Relaxed crystal structures

CeRh4B4 (P42/nmc), relaxed in r2SCAN:
{"group": "P4_2/nmc", "origin": 2, "cell": {"a": 5.334, "c": 7.469}, "sites": [["Ce", "2a", 0.75, 0.25, 0.75], ["Rh", "8g", 0.25, 0.0004, 0.6043], ["B", "8g", 0.25, 0.0817, 0.9007]]}

LuIr4B4 (P42/n), relaxed in r2SCAN:
{"group": "P4_2/n", "origin": 2, "cell": {"a": 7.568, "c": 3.959}, "sites": [["Lu", "2a", 0.25, 0.25, 0.25], ["Ir", "8g", 0.6411, 0.0886, 0.1348], ["B", "8g", 0.5258, 0.0936, 0.6372]]}

LuIr4B4 (P42/nmc), relaxed in r2SCAN:
{"group": "P4_2/nmc", "origin": 2, "cell": {"a": 5.361, "c": 7.388}, "sites": [["Lu", "2a", 0.75, 0.25, 0.75], ["Ir", "8g", 0.25, -0.0012, 0.6048], ["B", "8g", 0.25, 0.0767, 0.9035]]}
